Relaxed structures from a DFT study of B on C's site at the Si core of the basal 90° Shockley partial in SiC (P63mc)

They can include metastable forms and reference structures, such as a clean host or a free molecule. Learned potentials proposed many of the starting structures, and made any amorphous part.

The defect in the dipole's cell (BC447Si448, charge -1), relaxed in r2SCAN:
896
Lattice="19.5527 -20.1928 -1.5565 17.7566 20.1928 1.5522 0 0 12.3107" pbc="T T T"
Si 8.975 -2.387 -0.185
C 8.89 -5.505 -0.063
C 17.584 -17.963 -0.013
Si 19.372 -17.342 -0.009
C 19.457 -15.448 -0.01
Si 15.939 -14.795 -0.011
Si 21.244 -14.823 -0.011
C 15.97 -12.903 -0.011
C 21.284 -12.92 -0.013
Si 14.205 -12.276 -0.012
Si 19.513 -12.287 -0.012
Si 24.853 -12.309 -0.019
C 14.204 -10.401 -0.013
C 19.52 -10.395 -0.011
C 24.864 -10.4 -0.013
Si 12.428 -9.792 -0.014
Si 17.742 -9.765 -0.011
Si 23.083 -9.754 -0.012
Si 28.433 -9.758 -0.016
C 12.411 -7.917 -0.019
C 17.719 -7.872 -0.01
C 23.072 -7.846 -0.009
C 28.441 -7.835 -0.009
Si 8.883 -7.354 -0.035
Si 14.17 -7.283 -0.012
Si 19.488 -7.24 -0.009
Si 24.856 -7.196 -0.01
Si 30.237 -7.205 -0.014
C 14.128 -5.406 -0.009
C 19.433 -5.351 -0.008
C 24.822 -5.287 -0.003
C 30.267 -5.308 -0.014
Si 10.644 -4.888 -0.019
Si 5.409 -4.813 -0.022
Si 15.873 -4.748 -0.007
Si 21.199 -4.705 -0.009
Si 32.077 -4.685 -0.011
Si 26.616 -4.612 0.023
C 10.653 -3.057 -0.009
C 5.493 -2.926 -0.019
C 15.771 -2.857 0.001
C 21.08 -2.81 -0.01
C 32.192 -2.782 -0.002
Si 13.988 -2.254 0.003
Si 3.792 -2.238 0.01
Si 19.263 -2.198 -0.005
Si 24.636 -2.118 0.018
Si 30.391 -2.096 -0.015
C 13.783 -0.367 0.027
C 19.051 -0.312 -0.002
C 36.018 -0.302 -0.006
C 26.525 -2.679 0.1
C 4.058 -0.345 0.071
Si 5.934 0.244 0.122
Si 11.99 0.229 0.07
Si 27.164 0.536 0.364
Si 9.406 0.205 1.201
C 8.073 -3.029 1.362
Si 25.076 0.534 1.404
C 8.968 2.095 1.413
C 20.236 -17.979 1.533
C 22.121 -15.465 1.529
C 16.808 -15.431 1.527
Si 18.585 -14.808 1.527
Si 23.921 -14.85 1.522
C 13.325 -12.881 1.528
C 18.624 -12.911 1.527
C 23.954 -12.939 1.522
Si 16.856 -12.281 1.527
Si 22.179 -12.294 1.525
C 11.548 -10.411 1.526
C 16.859 -10.397 1.527
C 22.19 -10.394 1.527
C 27.539 -10.409 1.523
Si 9.772 -9.809 1.524
Si 15.084 -9.777 1.527
Si 20.408 -9.761 1.528
Si 25.761 -9.751 1.524
C 9.764 -7.944 1.511
C 15.062 -7.893 1.526
C 20.389 -7.862 1.53
C 25.761 -7.831 1.529
Si 11.529 -7.326 1.526
Si 16.823 -7.257 1.529
Si 22.166 -7.224 1.529
Si 27.551 -7.181 1.531
C 6.258 -5.457 1.515
C 11.508 -5.465 1.529
C 16.77 -5.371 1.532
C 22.114 -5.331 1.532
C 27.557 -5.264 1.544
Si 8.03 -4.878 1.457
Si 13.241 -4.788 1.529
Si 18.525 -4.726 1.532
Si 23.889 -4.674 1.533
Si 29.392 -4.651 1.528
C 2.893 -2.871 1.541
C 13.166 -2.897 1.541
C 18.408 -2.833 1.534
C 23.761 -2.78 1.541
Si 6.374 -2.358 1.526
Si 11.396 -2.311 1.526
Si 16.608 -2.217 1.541
Si 21.933 -2.175 1.535
Si 33.129 -2.175 1.528
C 21.685 -0.292 1.533
C 33.374 -0.279 1.504
Si 19.89 0.328 1.541
Si 35.167 0.336 1.526
Si 29.936 0.397 1.523
C 14.38 2.178 1.55
C 19.721 2.221 1.542
Si 5.183 2.797 1.544
Si 10.752 2.758 1.515
Si 16.152 2.822 1.545
Si 21.467 2.865 1.54
Si 31.859 2.894 1.543
C 5.25 4.698 1.535
C 10.688 4.659 1.53
C 16.066 4.712 1.542
C 21.394 4.75 1.546
C 31.922 4.783 1.544
Si 7.057 5.309 1.508
Si 12.469 5.317 1.539
Si 17.837 5.355 1.542
Si 28.425 5.456 1.547
C 7.078 7.229 1.526
C 12.444 7.226 1.54
C 17.797 7.251 1.543
C 23.117 7.284 1.548
C 28.425 7.322 1.542
Si 10.654 7.856 1.537
Si 16.012 7.871 1.543
Si 21.341 7.887 1.544
Si 26.65 7.914 1.548
C 10.658 9.77 1.542
C 16.007 9.764 1.543
C 21.328 9.765 1.542
C 26.643 9.776 1.538
Si 14.228 10.404 1.543
Si 19.557 10.396 1.543
Si 24.867 10.382 1.54
C 14.252 12.309 1.546
C 19.572 12.287 1.544
C 24.866 12.25 1.535
Si 16.039 12.932 1.546
Si 21.347 12.899 1.542
C 16.098 14.825 1.548
C 21.391 14.78 1.543
Si 17.892 15.451 1.549
C 29.464 -2.758 1.563
Si 27.667 -2.096 1.597
C 11.155 -0.422 1.592
C 1.35 -0.316 1.551
C 16.389 -0.331 1.558
Si 3.155 0.303 1.567
Si 14.569 0.285 1.582
C 3.356 2.194 1.551
C 30.083 2.295 1.562
C 24.907 2.389 1.551
Si 26.662 2.989 1.602
C 26.663 4.847 1.574
Si 23.146 5.404 1.552
C 18.011 17.347 1.555
Si 16.26 17.994 1.552
C 28.16 -0.236 1.728
C 6.747 -0.523 1.758
C 8.279 -0.528 2.471
Si 8.809 -2.358 2.905
Si 8.882 -7.341 3.045
C 8.879 -5.481 3.02
Si 10.618 -4.832 3.049
Si 24.682 -2.12 3.044
C 24.405 -0.236 3.002
C 30.824 -0.247 3.018
Si 22.553 0.359 3.05
Si 7.942 2.72 2.971
C 7.955 4.642 3.026
C 17.578 -17.963 3.066
Si 19.368 -17.341 3.069
C 19.454 -15.447 3.067
Si 15.949 -14.782 3.067
Si 21.242 -14.822 3.066
C 15.977 -12.896 3.067
C 21.282 -12.92 3.064
Si 14.208 -12.278 3.068
Si 19.511 -12.287 3.066
Si 24.855 -12.309 3.058
C 14.206 -10.404 3.067
C 19.519 -10.395 3.067
C 24.867 -10.398 3.063
Si 12.431 -9.796 3.064
Si 17.741 -9.767 3.067
Si 23.085 -9.754 3.065
Si 28.433 -9.757 3.064
C 12.417 -7.927 3.059
C 17.718 -7.874 3.068
C 23.075 -7.844 3.068
C 28.442 -7.829 3.073
Si 14.172 -7.284 3.063
Si 19.488 -7.241 3.068
Si 24.86 -7.196 3.067
Si 30.237 -7.204 3.075
C 14.131 -5.407 3.064
C 19.431 -5.352 3.071
C 24.83 -5.287 3.069
C 30.266 -5.292 3.085
Si 5.41 -4.819 3.065
Si 15.872 -4.747 3.07
Si 21.197 -4.707 3.07
Si 32.09 -4.696 3.074
Si 26.625 -4.616 3.072
C 5.499 -2.941 3.072
C 10.575 -2.937 3.056
C 15.768 -2.853 3.078
C 21.072 -2.815 3.073
C 32.19 -2.801 3.08
C 26.57 -2.685 3.078
Si 3.788 -2.248 3.08
Si 13.978 -2.248 3.085
Si 19.26 -2.199 3.075
Si 30.412 -2.114 3.075
C 13.697 -0.366 3.14
C 3.977 -0.35 3.109
C 19.041 -0.315 3.073
C 36.01 -0.301 3.076
Si 5.768 0.241 3.145
Si 0.508 0.321 3.094
Si 17.244 0.311 3.086
Si 32.568 0.359 3.052
C 6.07 2.131 3.067
C 11.661 2.12 3.086
C 17.068 2.204 3.082
C 22.351 2.247 3.082
C 32.713 2.257 3.077
C 27.526 2.377 3.148
Si 2.489 2.831 3.092
Si 13.452 2.783 3.089
Si 18.823 2.843 3.079
Si 24.07 2.928 3.101
Si 34.486 2.87 3.076
Si 29.276 2.999 3.093
C 13.376 4.681 3.08
C 18.739 4.731 3.081
C 24.028 4.802 3.101
C 29.299 4.854 3.084
Si 9.759 5.28 3.064
Si 15.156 5.336 3.082
Si 20.499 5.374 3.083
Si 25.782 5.443 3.107
Si 31.069 5.436 3.082
C 9.758 7.207 3.075
C 15.122 7.238 3.082
C 20.462 7.263 3.083
C 25.768 7.311 3.091
Si 7.978 7.865 3.069
Si 13.333 7.861 3.081
Si 18.682 7.879 3.082
Si 23.993 7.903 3.086
Si 29.309 7.917 3.082
C 13.333 9.765 3.083
C 18.672 9.765 3.082
C 23.983 9.77 3.08
Si 11.554 10.419 3.082
Si 16.898 10.4 3.082
Si 22.211 10.39 3.081
C 11.571 12.335 3.087
C 16.92 12.297 3.084
C 22.217 12.27 3.08
Si 18.699 12.919 3.084
Si 23.99 12.867 3.073
Si 13.366 12.953 3.084
C 13.416 14.85 3.086
C 18.756 14.808 3.086
Si 20.54 15.427 3.084
Si 15.223 15.468 3.088
C 15.343 17.366 3.094
Si 18.915 17.979 3.095
Si 11.82 0.22 3.187
Si 27.879 0.561 3.437
Si 8.341 0.214 4.293
C 8.059 -3.008 4.496
Si 29.973 0.54 4.472
C 8.796 2.081 4.502
C 20.235 -17.977 4.607
Si 22.039 -17.359 4.61
C 22.121 -15.463 4.603
C 16.806 -15.433 4.606
Si 18.584 -14.809 4.607
Si 23.92 -14.848 4.596
C 13.322 -12.888 4.607
C 18.623 -12.912 4.606
C 23.954 -12.937 4.597
Si 16.856 -12.281 4.607
Si 22.179 -12.294 4.602
C 11.549 -10.411 4.603
C 16.859 -10.397 4.606
C 22.19 -10.393 4.604
C 27.539 -10.409 4.599
Si 9.773 -9.81 4.599
Si 15.084 -9.775 4.605
Si 20.409 -9.76 4.605
Si 25.761 -9.75 4.603
C 9.765 -7.946 4.584
C 15.061 -7.891 4.604
C 20.391 -7.859 4.607
C 25.76 -7.828 4.607
Si 11.528 -7.324 4.589
Si 16.822 -7.256 4.606
Si 22.17 -7.221 4.607
Si 27.546 -7.173 4.613
C 6.258 -5.463 4.597
C 11.507 -5.459 4.582
C 16.769 -5.371 4.609
C 22.123 -5.324 4.608
C 27.535 -5.242 4.625
Si 8.021 -4.869 4.556
Si 13.247 -4.799 4.603
Si 18.524 -4.726 4.61
Si 23.904 -4.667 4.607
Si 29.343 -4.602 4.609
C 2.897 -2.866 4.621
C 13.181 -2.918 4.613
C 18.406 -2.834 4.613
C 23.805 -2.765 4.599
C 29.341 -2.629 4.605
Si 11.415 -2.365 4.626
Si 6.378 -2.299 4.608
Si 16.608 -2.217 4.617
Si 21.948 -2.173 4.603
Si 33.132 -2.175 4.609
C 1.367 -0.317 4.641
C 16.401 -0.331 4.624
C 21.689 -0.293 4.58
C 33.368 -0.281 4.607
Si 14.593 0.287 4.64
Si 19.89 0.327 4.602
Si 35.163 0.336 4.617
Si 25.12 0.385 4.6
C 3.371 2.189 4.634
C 14.396 2.18 4.623
C 19.717 2.22 4.617
C 24.956 2.286 4.633
C 30.14 2.393 4.621
Si 10.683 2.685 4.598
Si 5.203 2.783 4.627
Si 16.16 2.825 4.621
Si 21.461 2.864 4.617
Si 31.891 2.935 4.618
C 10.655 4.619 4.61
C 5.257 4.688 4.615
C 16.071 4.714 4.619
C 21.391 4.751 4.621
C 26.661 4.833 4.649
C 31.941 4.81 4.619
Si 7.064 5.296 4.588
Si 12.452 5.297 4.616
Si 17.839 5.357 4.62
Si 23.14 5.416 4.628
Si 28.425 5.447 4.631
C 7.08 7.222 4.604
C 12.435 7.215 4.618
C 17.799 7.251 4.62
C 23.113 7.291 4.624
C 28.425 7.317 4.623
Si 10.652 7.856 4.614
Si 16.013 7.871 4.62
Si 21.339 7.89 4.622
Si 26.65 7.913 4.627
C 10.657 9.771 4.619
C 16.008 9.765 4.621
C 21.327 9.767 4.62
C 26.643 9.774 4.616
Si 14.229 10.405 4.62
Si 19.556 10.397 4.621
Si 24.868 10.384 4.617
C 14.254 12.31 4.623
C 19.572 12.286 4.622
C 24.867 12.254 4.612
Si 16.041 12.931 4.623
Si 21.346 12.898 4.62
C 16.1 14.824 4.626
C 21.39 14.778 4.621
Si 17.894 15.451 4.626
C 18.013 17.349 4.634
Si 16.26 17.994 4.631
Si 27.382 -2.066 4.674
C 6.596 -0.403 4.687
Si 3.183 0.298 4.667
Si 26.669 2.969 4.676
C 11.024 -0.535 4.836
C 26.895 -0.23 4.798
C 9.483 -0.555 5.513
Si 8.975 -2.387 5.97
C 17.584 -17.963 6.141
Si 19.372 -17.342 6.146
C 19.457 -15.448 6.145
Si 15.939 -14.795 6.144
Si 21.244 -14.823 6.144
C 15.97 -12.903 6.144
C 21.284 -12.92 6.142
Si 14.205 -12.276 6.144
Si 19.513 -12.287 6.143
Si 24.853 -12.308 6.135
C 14.204 -10.401 6.143
C 19.52 -10.395 6.144
C 24.865 -10.397 6.141
Si 12.428 -9.792 6.142
Si 17.742 -9.765 6.144
Si 23.084 -9.753 6.143
Si 28.433 -9.757 6.14
C 12.411 -7.917 6.136
C 17.719 -7.872 6.145
C 23.075 -7.844 6.146
C 28.442 -7.83 6.147
Si 8.883 -7.354 6.12
Si 14.17 -7.283 6.143
Si 19.489 -7.24 6.146
Si 24.859 -7.194 6.148
Si 30.237 -7.204 6.138
C 8.89 -5.505 6.092
C 14.128 -5.406 6.146
C 19.433 -5.351 6.147
C 30.264 -5.291 6.132
Si 10.644 -4.888 6.136
Si 5.41 -4.813 6.134
Si 15.873 -4.749 6.149
Si 21.199 -4.706 6.146
Si 32.083 -4.688 6.144
C 10.653 -3.057 6.146
C 5.494 -2.926 6.137
C 21.078 -2.811 6.143
C 32.171 -2.782 6.136
Si 19.262 -2.198 6.149
Si 30.374 -2.11 6.122
C 24.231 -0.26 6.104
C 36.02 -0.303 6.148
C 30.646 -0.214 6.077
Si 22.489 0.349 6.13
Si 32.5 0.369 6.125
C 11.688 2.121 6.141
Si 7.953 2.724 6.09
C 7.958 4.645 6.125
Si 9.759 5.284 6.144
Si 7.978 7.866 6.146
C 24.827 -5.284 6.152
Si 26.621 -4.613 6.189
C 15.771 -2.857 6.156
C 26.562 -2.681 6.247
Si 13.987 -2.254 6.158
Si 3.793 -2.238 6.166
Si 24.643 -2.117 6.169
C 13.783 -0.367 6.182
C 4.059 -0.345 6.226
C 19.05 -0.312 6.152
Si 11.99 0.229 6.226
Si 0.504 0.323 6.167
Si 17.239 0.311 6.165
C 6.101 2.14 6.183
C 17.065 2.204 6.162
C 22.343 2.246 6.152
C 32.701 2.258 6.155
C 27.514 2.353 6.228
Si 13.464 2.795 6.153
Si 18.823 2.84 6.159
Si 24.066 2.932 6.156
Si 29.267 2.947 6.176
Si 34.482 2.867 6.158
C 13.381 4.688 6.155
C 18.739 4.729 6.159
C 24.026 4.803 6.159
C 29.292 4.823 6.168
Si 15.159 5.339 6.156
Si 20.499 5.372 6.161
Si 25.782 5.44 6.182
Si 31.063 5.424 6.16
C 9.758 7.21 6.152
C 15.123 7.24 6.158
C 20.462 7.262 6.161
C 25.768 7.309 6.168
Si 13.334 7.86 6.156
Si 18.682 7.878 6.16
Si 23.993 7.902 6.163
Si 29.309 7.918 6.16
C 13.334 9.764 6.158
C 18.672 9.765 6.16
C 23.983 9.77 6.157
Si 11.555 10.415 6.158
Si 16.898 10.4 6.16
Si 22.211 10.389 6.158
C 11.576 12.329 6.162
C 16.92 12.297 6.162
C 22.217 12.269 6.158
Si 13.37 12.95 6.164
Si 18.7 12.919 6.161
Si 23.991 12.865 6.153
C 13.422 14.847 6.167
C 18.757 14.809 6.164
Si 20.541 15.43 6.163
Si 15.227 15.467 6.166
C 15.343 17.365 6.169
Si 18.919 17.98 6.174
Si 5.934 0.243 6.277
Si 27.173 0.532 6.532
Si 9.406 0.205 7.357
C 8.073 -3.029 7.518
Si 8.03 -4.878 7.612
Si 25.077 0.533 7.563
C 8.968 2.095 7.568
C 20.235 -17.979 7.688
C 22.121 -15.465 7.684
C 16.81 -15.429 7.682
Si 18.586 -14.807 7.682
Si 23.921 -14.85 7.676
C 13.325 -12.882 7.683
C 18.624 -12.91 7.682
C 23.954 -12.939 7.676
Si 16.857 -12.281 7.682
Si 22.179 -12.294 7.68
C 11.548 -10.411 7.682
C 16.859 -10.397 7.682
C 22.19 -10.394 7.681
C 27.539 -10.409 7.677
Si 9.772 -9.809 7.679
Si 15.084 -9.777 7.682
Si 20.408 -9.761 7.683
Si 25.761 -9.751 7.68
C 9.764 -7.944 7.666
C 15.062 -7.893 7.681
C 20.389 -7.862 7.684
C 25.761 -7.831 7.685
Si 11.529 -7.326 7.681
Si 16.823 -7.257 7.684
Si 22.166 -7.224 7.685
Si 27.551 -7.181 7.693
C 6.258 -5.457 7.671
C 11.508 -5.465 7.684
C 16.77 -5.371 7.687
C 22.114 -5.331 7.686
C 27.557 -5.264 7.704
Si 13.241 -4.788 7.684
Si 18.525 -4.726 7.687
Si 23.889 -4.674 7.689
Si 29.393 -4.651 7.691
C 2.893 -2.871 7.696
C 13.166 -2.897 7.697
C 18.408 -2.833 7.689
C 23.761 -2.781 7.686
C 29.465 -2.759 7.657
Si 6.374 -2.358 7.681
Si 11.396 -2.311 7.681
Si 16.608 -2.217 7.696
Si 21.933 -2.175 7.686
Si 33.128 -2.174 7.681
C 11.155 -0.422 7.747
C 1.35 -0.316 7.706
C 16.388 -0.331 7.713
C 21.685 -0.292 7.684
C 33.374 -0.279 7.652
Si 3.155 0.303 7.723
Si 14.569 0.285 7.738
Si 19.89 0.328 7.694
Si 35.167 0.336 7.678
Si 29.934 0.399 7.679
C 3.356 2.194 7.706
C 14.38 2.177 7.705
C 19.721 2.221 7.696
C 30.083 2.296 7.71
C 24.909 2.387 7.708
Si 5.183 2.797 7.699
Si 10.752 2.758 7.67
Si 16.152 2.822 7.701
Si 21.467 2.865 7.695
Si 31.858 2.895 7.699
C 5.25 4.698 7.69
C 10.688 4.659 7.686
C 16.066 4.712 7.697
C 21.394 4.75 7.7
C 26.664 4.845 7.73
C 31.922 4.783 7.698
Si 7.057 5.309 7.663
Si 12.469 5.317 7.694
Si 17.837 5.355 7.698
Si 23.145 5.404 7.706
Si 28.426 5.455 7.705
C 7.078 7.23 7.681
C 12.443 7.226 7.695
C 17.797 7.25 7.698
C 23.117 7.283 7.702
C 28.425 7.322 7.698
Si 10.654 7.855 7.692
Si 16.012 7.871 7.698
Si 21.341 7.887 7.699
Si 26.65 7.913 7.704
C 10.657 9.77 7.696
C 16.007 9.764 7.699
C 21.328 9.765 7.698
C 26.643 9.776 7.694
Si 14.229 10.403 7.699
Si 19.557 10.396 7.699
Si 24.867 10.382 7.695
C 24.866 12.25 7.69
C 14.254 12.307 7.701
C 19.573 12.287 7.7
Si 16.041 12.93 7.701
Si 21.347 12.898 7.697
C 16.1 14.823 7.703
C 21.391 14.78 7.698
Si 17.894 15.45 7.704
C 18.014 17.346 7.709
Si 16.264 17.994 7.706
Si 27.669 -2.097 7.776
Si 26.665 2.985 7.761
C 6.747 -0.523 7.913
C 28.161 -0.239 7.897
C 8.279 -0.528 8.627
Si 8.809 -2.358 9.061
Si 7.942 2.72 9.127
C 17.58 -17.962 9.221
Si 19.368 -17.341 9.224
C 19.455 -15.447 9.222
Si 15.95 -14.782 9.222
Si 21.242 -14.822 9.221
C 15.977 -12.896 9.222
C 21.283 -12.92 9.219
Si 14.208 -12.278 9.223
Si 19.512 -12.287 9.221
Si 24.855 -12.311 9.212
C 14.206 -10.404 9.222
C 19.52 -10.395 9.222
C 24.865 -10.401 9.218
Si 12.431 -9.796 9.22
Si 17.741 -9.767 9.222
Si 23.084 -9.755 9.221
Si 28.432 -9.758 9.219
C 12.417 -7.927 9.215
C 17.718 -7.874 9.223
C 23.073 -7.846 9.223
C 28.441 -7.835 9.229
Si 8.882 -7.341 9.201
Si 14.172 -7.284 9.218
Si 19.488 -7.241 9.224
Si 24.857 -7.198 9.225
Si 30.237 -7.206 9.227
C 8.879 -5.481 9.175
C 14.131 -5.407 9.219
C 19.431 -5.352 9.226
C 24.824 -5.291 9.224
C 30.269 -5.311 9.23
Si 5.41 -4.819 9.22
Si 10.618 -4.832 9.204
Si 15.873 -4.747 9.226
Si 21.197 -4.707 9.225
Si 32.083 -4.691 9.228
Si 26.618 -4.615 9.238
C 5.499 -2.941 9.228
C 10.575 -2.937 9.211
C 15.768 -2.853 9.233
C 21.074 -2.815 9.226
C 32.209 -2.798 9.219
C 26.533 -2.685 9.225
Si 3.787 -2.248 9.236
Si 13.978 -2.248 9.24
Si 19.261 -2.199 9.229
Si 24.674 -2.122 9.195
Si 30.428 -2.096 9.21
C 19.041 -0.315 9.228
C 36.008 -0.3 9.23
C 24.394 -0.235 9.155
C 30.843 -0.222 9.152
Si 0.507 0.321 9.248
Si 17.245 0.311 9.241
Si 22.549 0.359 9.203
Si 32.574 0.369 9.202
C 6.07 2.131 9.222
C 11.662 2.12 9.241
C 17.068 2.204 9.237
C 22.349 2.248 9.236
C 32.719 2.264 9.23
Si 2.489 2.831 9.248
Si 13.452 2.783 9.245
Si 18.823 2.843 9.234
Si 34.489 2.874 9.232
C 7.955 4.642 9.181
C 13.377 4.681 9.235
C 18.739 4.73 9.236
C 29.3 4.85 9.239
Si 9.759 5.28 9.22
Si 15.157 5.335 9.237
Si 20.499 5.374 9.238
Si 31.069 5.434 9.238
C 9.758 7.207 9.23
C 15.122 7.238 9.237
C 20.462 7.263 9.238
C 25.768 7.311 9.246
Si 7.978 7.865 9.224
Si 13.333 7.861 9.237
Si 18.682 7.878 9.237
Si 23.993 7.902 9.241
Si 29.31 7.917 9.238
C 13.333 9.765 9.238
C 18.672 9.765 9.237
C 23.983 9.77 9.235
Si 11.554 10.419 9.235
Si 16.898 10.4 9.238
Si 22.211 10.39 9.236
C 11.572 12.335 9.236
C 16.92 12.297 9.24
C 22.217 12.27 9.235
Si 18.699 12.919 9.239
Si 23.99 12.867 9.229
Si 13.366 12.953 9.238
C 18.756 14.808 9.242
C 13.416 14.85 9.239
Si 20.54 15.427 9.24
Si 15.223 15.468 9.241
C 15.343 17.366 9.239
Si 18.915 17.979 9.25
C 13.697 -0.366 9.295
C 3.976 -0.35 9.265
Si 5.768 0.241 9.301
Si 11.82 0.22 9.342
C 27.529 2.371 9.306
Si 24.067 2.931 9.256
Si 29.278 2.992 9.251
C 24.027 4.804 9.255
Si 25.782 5.443 9.263
Si 27.879 0.549 9.613
Si 8.34 0.214 10.448
Si 29.981 0.513 10.632
C 9.765 -7.946 10.739
Si 11.528 -7.324 10.745
C 11.507 -5.459 10.737
Si 8.021 -4.869 10.711
C 8.059 -3.008 10.651
C 21.686 -0.292 10.735
C 8.796 2.081 10.658
Si 7.064 5.296 10.743
C 20.234 -17.977 10.762
Si 22.039 -17.359 10.766
C 22.121 -15.463 10.758
C 16.808 -15.431 10.761
Si 18.585 -14.808 10.762
Si 23.92 -14.848 10.752
C 13.322 -12.889 10.762
C 18.624 -12.911 10.761
C 23.954 -12.938 10.752
Si 16.857 -12.281 10.762
Si 22.179 -12.294 10.757
C 11.549 -10.411 10.758
C 16.859 -10.397 10.762
C 22.19 -10.394 10.76
C 27.538 -10.411 10.755
Si 9.773 -9.81 10.754
Si 15.084 -9.775 10.76
Si 20.409 -9.76 10.761
Si 25.758 -9.754 10.758
C 15.061 -7.891 10.759
C 20.39 -7.86 10.762
C 25.753 -7.839 10.763
Si 16.823 -7.256 10.762
Si 22.168 -7.222 10.762
Si 27.537 -7.18 10.768
C 6.258 -5.463 10.752
C 16.769 -5.371 10.764
C 22.12 -5.325 10.764
C 27.517 -5.272 10.781
Si 13.247 -4.799 10.759
Si 18.524 -4.726 10.765
Si 23.9 -4.667 10.762
Si 29.332 -4.604 10.762
C 2.895 -2.865 10.776
C 13.181 -2.918 10.768
C 18.407 -2.833 10.768
C 23.799 -2.765 10.755
B 29.304 -2.59 10.753
Si 11.415 -2.365 10.781
Si 6.378 -2.299 10.764
Si 16.61 -2.217 10.772
Si 21.948 -2.173 10.759
Si 33.128 -2.174 10.764
Si 27.353 -2.045 10.831
C 6.596 -0.403 10.843
C 1.365 -0.317 10.796
C 16.402 -0.331 10.779
C 33.369 -0.276 10.761
Si 3.182 0.298 10.822
Si 14.594 0.287 10.795
Si 19.889 0.327 10.757
Si 35.162 0.337 10.772
Si 25.101 0.397 10.755
C 3.37 2.189 10.79
C 14.396 2.18 10.778
C 19.716 2.221 10.772
C 24.947 2.295 10.787
C 30.142 2.382 10.777
Si 10.683 2.685 10.754
Si 5.203 2.783 10.783
Si 16.16 2.825 10.776
Si 21.46 2.865 10.772
Si 31.891 2.933 10.773
Si 26.667 2.967 10.83
C 10.655 4.619 10.765
C 5.257 4.688 10.77
C 16.071 4.714 10.775
C 21.391 4.752 10.776
C 26.661 4.833 10.804
C 31.941 4.809 10.774
Si 12.452 5.297 10.771
Si 17.839 5.357 10.775
Si 23.139 5.416 10.782
Si 28.425 5.444 10.787
C 7.08 7.222 10.759
C 12.436 7.215 10.773
C 17.799 7.252 10.776
C 23.113 7.291 10.78
C 28.425 7.315 10.779
Si 10.652 7.856 10.769
Si 16.013 7.871 10.775
Si 21.338 7.89 10.777
Si 26.651 7.912 10.782
C 10.658 9.771 10.773
C 16.007 9.765 10.776
C 21.327 9.767 10.775
C 26.643 9.774 10.771
Si 14.229 10.406 10.776
Si 19.556 10.397 10.776
Si 24.868 10.383 10.772
C 14.252 12.311 10.778
C 19.572 12.286 10.777
C 24.867 12.254 10.767
Si 16.039 12.933 10.778
Si 21.346 12.898 10.775
C 16.098 14.826 10.78
C 21.39 14.779 10.777
Si 17.892 15.452 10.781
C 18.01 17.35 10.787
Si 16.257 17.995 10.784
C 11.024 -0.535 10.991
C 26.851 -0.209 10.951
C 9.483 -0.555 11.668
Si 7.953 2.724 12.245
C 24.221 -0.258 12.262
C 30.678 -0.192 12.253
Si 0.502 0.323 12.322
Si 17.239 0.311 12.321
Si 22.483 0.35 12.287
Si 32.507 0.377 12.285
C 6.101 2.14 12.338
C 11.688 2.121 12.297
C 17.065 2.204 12.318
C 22.34 2.248 12.308
C 32.707 2.264 12.312
Si 13.464 2.795 12.308
Si 18.823 2.84 12.314
Si 24.061 2.936 12.31
Si 29.269 2.941 12.329
Si 34.484 2.87 12.313
C 7.958 4.645 12.28
C 13.381 4.688 12.311
C 18.739 4.729 12.315
C 24.024 4.806 12.315
C 29.293 4.819 12.324
Si 9.759 5.284 12.299
Si 15.159 5.339 12.312
Si 20.5 5.372 12.316
Si 25.782 5.44 12.336
Si 31.063 5.423 12.315
C 9.759 7.21 12.307
C 15.124 7.239 12.313
C 20.462 7.262 12.316
C 25.768 7.309 12.323
Si 7.978 7.865 12.301
Si 13.334 7.861 12.311
Si 18.682 7.878 12.315
Si 23.993 7.902 12.318
Si 29.31 7.918 12.315
C 13.334 9.763 12.313
C 18.672 9.765 12.315
C 23.983 9.77 12.312
Si 11.555 10.416 12.313
Si 16.897 10.4 12.315
Si 22.211 10.39 12.314
C 11.575 12.327 12.318
C 16.919 12.298 12.317
C 22.217 12.269 12.313
Si 18.699 12.919 12.317
Si 23.991 12.865 12.308
Si 13.366 12.953 12.319
C 13.419 14.85 12.322
C 18.756 14.809 12.319
Si 20.54 15.43 12.318
Si 15.222 15.469 12.321
C 15.343 17.367 12.324
Si 18.916 17.98 12.33
C 27.512 2.356 12.383
